Relaxed structures from a DFT study of CH3OH adsorbed on Co/Si-terminated CoSi(100)

They can include metastable forms and reference structures, such as a clean host or a free molecule. Learned potentials proposed many of the starting structures, and made any amorphous part.

A slab (CCo48H4OSi48), relaxed in rev-vdW-DF2 with the first 48 atoms held:
102
Lattice="12.4992 0 0 -3.1248 9.3744 0 0 0 25" pbc="T T F"
Co 0 2.219 6
Co 6.25 2.219 6
Co 3.125 5.344 6
Co 9.374 5.344 6
Co 0 8.469 6
Co 6.25 8.469 6
Si 0.983 0 6.055
Si 7.232 0 6.055
Si 4.107 3.125 6.055
Si 10.357 3.125 6.055
Si 0.983 6.25 6.055
Si 7.232 6.25 6.055
Si 4.687 0.58 6.874
Si 10.937 0.58 6.874
Co 2.468 1.562 6.929
Co 8.718 1.562 6.929
Si 1.562 3.704 6.874
Si 7.812 3.704 6.874
Co -0.657 4.687 6.929
Co 5.593 4.687 6.929
Si -1.562 6.829 6.874
Si 4.687 6.829 6.874
Co 2.468 7.812 6.929
Co 8.718 7.812 6.929
Co 4.687 2.468 8.21
Co 10.937 2.468 8.21
Co 1.562 5.593 8.21
Co 7.812 5.593 8.21
Co -1.562 8.718 8.21
Co 4.687 8.718 8.21
Si 0.58 1.562 8.264
Si 6.829 1.562 8.264
Si 3.704 4.687 8.264
Si 9.954 4.687 8.264
Si 0.58 7.812 8.264
Si 6.829 7.812 8.264
Co 5.344 0 9.139
Co 11.594 0 9.139
Si 3.125 0.983 9.084
Si 9.374 0.983 9.084
Co 2.219 3.125 9.139
Co 8.469 3.125 9.139
Si 0 4.107 9.084
Si 6.25 4.107 9.084
Co -0.906 6.25 9.139
Co 5.344 6.25 9.139
Si 3.125 7.232 9.084
Si 9.374 7.232 9.084
Co 0.015 2.216 10.427
Co 6.268 2.214 10.421
Co 3.133 5.336 10.427
Co 9.386 5.342 10.426
Co 0.013 8.478 10.429
Co 6.261 8.464 10.427
Si 0.985 0.004 10.498
Si 4.112 3.12 10.482
Si 10.358 3.121 10.49
Si 0.982 6.249 10.489
Si 7.233 6.249 10.492
Si 4.11 9.371 10.494
Si 4.704 0.568 11.301
Si 10.944 0.567 11.305
Co 8.739 1.535 11.313
Co 2.48 1.561 11.345
Si 1.574 3.691 11.326
Si 7.822 3.693 11.303
Co -0.646 4.666 11.298
Co 5.615 4.658 11.302
Si -1.559 6.825 11.304
Si 4.692 6.816 11.302
Co 2.482 7.781 11.311
Co 8.734 7.787 11.315
Co 4.747 2.485 12.593
Co 10.988 2.49 12.612
Co 1.597 5.608 12.611
Co 7.854 5.614 12.611
Co -1.52 8.739 12.616
Co 4.731 8.73 12.611
Si 0.608 1.539 12.838
Si 6.867 1.542 12.844
Si 3.723 4.649 12.776
Si 9.978 4.678 12.837
Si 0.612 7.794 12.847
Si 6.851 7.785 12.844
Co 8.467 3.072 13.408
Si 0.052 4.085 13.439
Co -0.917 6.206 13.412
Co 5.319 6.18 13.41
Co 2.223 9.321 13.404
Co 8.457 9.322 13.413
Si 3.241 0.926 13.467
Si 9.471 0.946 13.478
Co 2.226 3.041 13.52
Si 6.348 4.064 13.467
Si 3.213 7.187 13.478
Si 9.468 7.197 13.482
O 2.333 3.519 15.535
H 2.095 4.467 15.548
H 4.382 3.858 15.9
H 3.729 2.241 16.314
C 3.525 3.317 16.331
H 3.335 3.651 17.361

A slab (CCo48H4OSi48), relaxed in rev-vdW-DF2 with the first 48 atoms held:
102
Lattice="12.4992 0 0 -3.1248 9.3744 0 0 0 25" pbc="T T F"
Co 0 2.219 6
Co 6.25 2.219 6
Co 3.125 5.344 6
Co 9.374 5.344 6
Co 0 8.469 6
Co 6.25 8.469 6
Si 0.983 0 6.055
Si 7.232 0 6.055
Si 4.107 3.125 6.055
Si 10.357 3.125 6.055
Si 0.983 6.25 6.055
Si 7.232 6.25 6.055
Si 4.687 0.58 6.874
Si 10.937 0.58 6.874
Co 2.468 1.562 6.929
Co 8.718 1.562 6.929
Si 1.562 3.704 6.874
Si 7.812 3.704 6.874
Co -0.657 4.687 6.929
Co 5.593 4.687 6.929
Si -1.562 6.829 6.874
Si 4.687 6.829 6.874
Co 2.468 7.812 6.929
Co 8.718 7.812 6.929
Co 4.687 2.468 8.21
Co 10.937 2.468 8.21
Co 1.562 5.593 8.21
Co 7.812 5.593 8.21
Co -1.562 8.718 8.21
Co 4.687 8.718 8.21
Si 0.58 1.562 8.264
Si 6.829 1.562 8.264
Si 3.704 4.687 8.264
Si 9.954 4.687 8.264
Si 0.58 7.812 8.264
Si 6.829 7.812 8.264
Co 5.344 0 9.139
Co 11.594 0 9.139
Si 3.125 0.983 9.084
Si 9.374 0.983 9.084
Co 2.219 3.125 9.139
Co 8.469 3.125 9.139
Si 0 4.107 9.084
Si 6.25 4.107 9.084
Co -0.906 6.25 9.139
Co 5.344 6.25 9.139
Si 3.125 7.232 9.084
Si 9.374 7.232 9.084
Co 0.012 2.214 10.427
Co 6.263 2.228 10.429
Co 3.139 5.34 10.427
Co 9.393 5.338 10.421
Co 0.011 8.467 10.426
Co 6.257 8.46 10.427
Si 7.231 -0.001 10.489
Si 4.11 3.129 10.497
Si 10.36 3.121 10.494
Si 0.983 6.245 10.49
Si 7.237 6.245 10.482
Si -2.141 9.373 10.492
Si 4.69 0.575 11.304
Si 10.941 0.566 11.302
Co 2.484 1.537 11.315
Co 8.732 1.532 11.311
Si 1.569 3.692 11.305
Si 7.829 3.693 11.301
Co -0.635 4.66 11.313
Co 5.605 4.685 11.345
Si -1.553 6.818 11.303
Si 4.699 6.815 11.326
Co 2.478 7.791 11.299
Co 8.74 7.782 11.301
Co 4.73 2.49 12.616
Co 10.981 2.481 12.611
Co 1.614 5.615 12.611
Co 7.872 5.61 12.593
Co -1.52 8.739 12.612
Co 4.722 8.733 12.611
Si 0.602 1.535 12.844
Si 6.862 1.544 12.847
Si 3.733 4.664 12.837
Si 9.991 4.667 12.844
Si 0.604 7.802 12.837
Si 6.847 7.774 12.777
Co 2.207 3.073 13.412
Co 8.473 3.071 13.404
Co -0.907 6.197 13.408
Si 3.177 7.209 13.439
Co 2.207 9.331 13.412
Co 8.444 9.305 13.41
Si 3.218 0.947 13.481
Si 9.463 0.937 13.477
Si 6.366 4.05 13.466
Si 0.096 4.07 13.478
Co 5.352 6.165 13.52
Si 9.473 7.188 13.466
O 5.455 6.626 15.54
H 5.173 7.562 15.562
H 7.484 7.08 15.888
H 6.936 5.42 16.282
C 6.667 6.482 16.32
H 6.468 6.787 17.357

A slab (CCo48H4OSi48), relaxed in rev-vdW-DF2 with the first 48 atoms held:
102
Lattice="12.4992 0 0 -3.1248 9.3744 0 0 0 25" pbc="T T F"
Co 0 2.219 6
Co 6.25 2.219 6
Co 3.125 5.344 6
Co 9.374 5.344 6
Co 0 8.469 6
Co 6.25 8.469 6
Si 0.983 0 6.055
Si 7.232 0 6.055
Si 4.107 3.125 6.055
Si 10.357 3.125 6.055
Si 0.983 6.25 6.055
Si 7.232 6.25 6.055
Si 4.687 0.58 6.874
Si 10.937 0.58 6.874
Co 2.468 1.562 6.929
Co 8.718 1.562 6.929
Si 1.562 3.704 6.874
Si 7.812 3.704 6.874
Co -0.657 4.687 6.929
Co 5.593 4.687 6.929
Si -1.562 6.829 6.874
Si 4.687 6.829 6.874
Co 2.468 7.812 6.929
Co 8.718 7.812 6.929
Co 4.687 2.468 8.21
Co 10.937 2.468 8.21
Co 1.562 5.593 8.21
Co 7.812 5.593 8.21
Co -1.562 8.718 8.21
Co 4.687 8.718 8.21
Si 0.58 1.562 8.264
Si 6.829 1.562 8.264
Si 3.704 4.687 8.264
Si 9.954 4.687 8.264
Si 0.58 7.812 8.264
Si 6.829 7.812 8.264
Co 5.344 0 9.139
Co 11.594 0 9.139
Si 3.125 0.983 9.084
Si 9.374 0.983 9.084
Co 2.219 3.125 9.139
Co 8.469 3.125 9.139
Si 0 4.107 9.084
Si 6.25 4.107 9.084
Co -0.906 6.25 9.139
Co 5.344 6.25 9.139
Si 3.125 7.232 9.084
Si 9.374 7.232 9.084
Co 0.013 2.228 10.429
Co 6.262 2.214 10.426
Co 3.143 5.339 10.422
Co 9.389 5.34 10.427
Co 0.009 8.461 10.427
Co 6.26 8.466 10.426
Si 4.11 3.121 10.493
Si 10.359 3.128 10.497
Si 0.987 6.246 10.483
Si 7.232 6.245 10.49
Si -2.143 9.373 10.489
Si 4.108 9.373 10.493
Si 4.692 0.566 11.303
Si 10.939 0.574 11.305
Co 2.483 1.532 11.311
Co 8.734 1.537 11.315
Si 1.58 3.693 11.3
Si 7.819 3.692 11.305
Co -0.643 4.682 11.342
Co 5.614 4.659 11.313
Si -1.55 6.815 11.325
Si 4.695 6.818 11.304
Co 2.489 7.782 11.304
Co 8.728 7.791 11.299
Co 4.732 2.482 12.61
Co 10.98 2.488 12.615
Co 1.621 5.61 12.594
Co 7.862 5.614 12.612
Co -1.525 8.732 12.612
Co 4.729 8.737 12.612
Si 0.612 1.541 12.845
Si 6.853 1.536 12.843
Si 3.741 4.668 12.844
Si 9.981 4.662 12.835
Si 0.6 7.775 12.793
Si 6.853 7.802 12.836
Co 2.224 3.069 13.403
Co 8.458 3.073 13.412
Co 5.341 6.197 13.408
Si 9.429 7.211 13.438
Co 2.198 9.309 13.409
Co 8.456 9.33 13.413
Si 3.217 0.938 13.476
Si 9.467 0.947 13.483
Si 0.118 4.047 13.463
Si 6.347 4.07 13.479
Co -0.904 6.158 13.508
Si 3.22 7.189 13.472
O -0.702 6.547 15.531
H -0.933 7.494 15.607
H 9.933 5.863 16.241
H -1.169 4.747 16.379
C -1.492 5.789 16.477
H -1.294 6.151 17.496

A slab (CCo48H4OSi48), relaxed in rev-vdW-DF2 with the first 48 atoms held:
102
Lattice="12.4992 0 0 -3.1248 9.3744 0 0 0 25" pbc="T T F"
Co 0 2.219 6
Co 6.25 2.219 6
Co 3.125 5.344 6
Co 9.374 5.344 6
Co 0 8.469 6
Co 6.25 8.469 6
Si 0.983 0 6.055
Si 7.232 0 6.055
Si 4.107 3.125 6.055
Si 10.357 3.125 6.055
Si 0.983 6.25 6.055
Si 7.232 6.25 6.055
Si 4.687 0.58 6.874
Si 10.937 0.58 6.874
Co 2.468 1.562 6.929
Co 8.718 1.562 6.929
Si 1.562 3.704 6.874
Si 7.812 3.704 6.874
Co -0.657 4.687 6.929
Co 5.593 4.687 6.929
Si -1.562 6.829 6.874
Si 4.687 6.829 6.874
Co 2.468 7.812 6.929
Co 8.718 7.812 6.929
Co 4.687 2.468 8.21
Co 10.937 2.468 8.21
Co 1.562 5.593 8.21
Co 7.812 5.593 8.21
Co -1.562 8.718 8.21
Co 4.687 8.718 8.21
Si 0.58 1.562 8.264
Si 6.829 1.562 8.264
Si 3.704 4.687 8.264
Si 9.954 4.687 8.264
Si 0.58 7.812 8.264
Si 6.829 7.812 8.264
Co 5.344 0 9.139
Co 11.594 0 9.139
Si 3.125 0.983 9.084
Si 9.374 0.983 9.084
Co 2.219 3.125 9.139
Co 8.469 3.125 9.139
Si 0 4.107 9.084
Si 6.25 4.107 9.084
Co -0.906 6.25 9.139
Co 5.344 6.25 9.139
Si 3.125 7.232 9.084
Si 9.374 7.232 9.084
Co 0.013 2.214 10.427
Co 6.263 2.227 10.428
Co 3.138 5.34 10.427
Co 9.391 5.339 10.423
Co 0.011 8.466 10.426
Co 6.259 8.461 10.426
Si 7.232 0 10.484
Si 4.109 3.128 10.496
Si 10.361 3.122 10.493
Si 0.983 6.246 10.492
Si 7.237 6.245 10.485
Si -2.141 9.372 10.494
Si 4.691 0.573 11.304
Si 10.943 0.567 11.301
Co 2.484 1.537 11.316
Co 8.734 1.534 11.306
Si 1.569 3.693 11.306
Si 7.832 3.696 11.298
Co -0.636 4.66 11.313
Co 5.605 4.683 11.338
Si -1.554 6.818 11.305
Si 4.697 6.814 11.328
Co 2.481 7.788 11.304
Co 8.74 7.782 11.306
Co 4.729 2.488 12.614
Co 10.982 2.482 12.61
Co 1.615 5.616 12.612
Co 7.869 5.611 12.604
Co -1.521 8.736 12.614
Co 4.722 8.741 12.598
Si 0.602 1.534 12.844
Si 6.863 1.539 12.842
Si 3.732 4.665 12.838
Si 9.992 4.668 12.845
Si 0.607 7.799 12.84
Si 6.841 7.782 12.774
Co 2.208 3.071 13.413
Co 8.472 3.071 13.402
Si 6.364 4.035 13.447
Co -0.907 6.197 13.408
Co 2.21 9.327 13.412
Co 8.442 9.308 13.412
Si 3.219 0.944 13.481
Si 9.463 0.94 13.47
Si 0.098 4.071 13.478
Co 5.348 6.167 13.515
Si 3.2 7.209 13.454
Si 9.469 7.189 13.478
H 6.778 6.334 15.538
O 5.801 6.374 15.538
H 5.692 8.453 15.88
C 5.373 7.502 16.336
H 4.278 7.463 16.364
H 5.779 7.404 17.352

A slab (CCo48H4OSi48), relaxed in rev-vdW-DF2 with the first 48 atoms held:
102
Lattice="12.4992 0 0 -3.1248 9.3744 0 0 0 25" pbc="T T F"
Co 0 2.219 6
Co 6.25 2.219 6
Co 3.125 5.344 6
Co 9.374 5.344 6
Co 0 8.469 6
Co 6.25 8.469 6
Si 0.983 0 6.055
Si 7.232 0 6.055
Si 4.107 3.125 6.055
Si 10.357 3.125 6.055
Si 0.983 6.25 6.055
Si 7.232 6.25 6.055
Si 4.687 0.58 6.874
Si 10.937 0.58 6.874
Co 2.468 1.562 6.929
Co 8.718 1.562 6.929
Si 1.562 3.704 6.874
Si 7.812 3.704 6.874
Co -0.657 4.687 6.929
Co 5.593 4.687 6.929
Si -1.562 6.829 6.874
Si 4.687 6.829 6.874
Co 2.468 7.812 6.929
Co 8.718 7.812 6.929
Co 4.687 2.468 8.21
Co 10.937 2.468 8.21
Co 1.562 5.593 8.21
Co 7.812 5.593 8.21
Co -1.562 8.718 8.21
Co 4.687 8.718 8.21
Si 0.58 1.562 8.264
Si 6.829 1.562 8.264
Si 3.704 4.687 8.264
Si 9.954 4.687 8.264
Si 0.58 7.812 8.264
Si 6.829 7.812 8.264
Co 5.344 0 9.139
Co 11.594 0 9.139
Si 3.125 0.983 9.084
Si 9.374 0.983 9.084
Co 2.219 3.125 9.139
Co 8.469 3.125 9.139
Si 0 4.107 9.084
Si 6.25 4.107 9.084
Co -0.906 6.25 9.139
Co 5.344 6.25 9.139
Si 3.125 7.232 9.084
Si 9.374 7.232 9.084
Co 0.01 2.211 10.427
Co 6.26 2.217 10.425
Co 3.137 5.34 10.426
Co 9.387 5.351 10.428
Co 0.017 8.464 10.423
Co 6.264 8.466 10.428
Si 4.108 3.123 10.493
Si 10.357 3.122 10.487
Si 0.986 6.246 10.492
Si 7.234 6.252 10.495
Si -2.138 9.371 10.485
Si 4.108 9.371 10.491
Si 4.695 0.569 11.304
Si 10.952 0.564 11.331
Co 2.487 1.532 11.307
Co 8.729 1.541 11.302
Si 1.568 3.69 11.302
Si 7.815 3.699 11.304
Co -0.64 4.657 11.308
Co 5.609 4.662 11.315
Si -1.542 6.818 11.298
Si 4.693 6.818 11.305
Co 2.489 7.785 11.313
Co 8.732 7.805 11.339
Co 4.729 2.488 12.611
Co 10.973 2.487 12.604
Co 1.609 5.608 12.608
Co 7.855 5.614 12.614
Co -1.506 8.734 12.6
Co 4.738 8.741 12.614
Si 0.593 1.522 12.804
Si 6.853 1.552 12.835
Si 3.729 4.662 12.843
Si 9.987 4.663 12.841
Si 0.616 7.792 12.844
Si 6.854 7.785 12.829
Si 9.436 0.966 13.445
Co 2.2 3.06 13.406
Co 8.455 3.082 13.413
Co -0.898 6.191 13.401
Co 5.333 6.198 13.413
Co 2.216 9.322 13.408
Si 3.221 0.941 13.473
Si 0.095 4.061 13.469
Si 6.342 4.072 13.482
Si 3.222 7.196 13.479
Si 9.497 7.162 13.453
Co 8.468 9.273 13.513
O 8.572 9.364 15.613
H 0.66 1.381 15.947
H 7.679 9.136 15.926
H 11.5 2.059 15.967
C -0.373 1.205 16.271
H 12.093 1.063 17.36
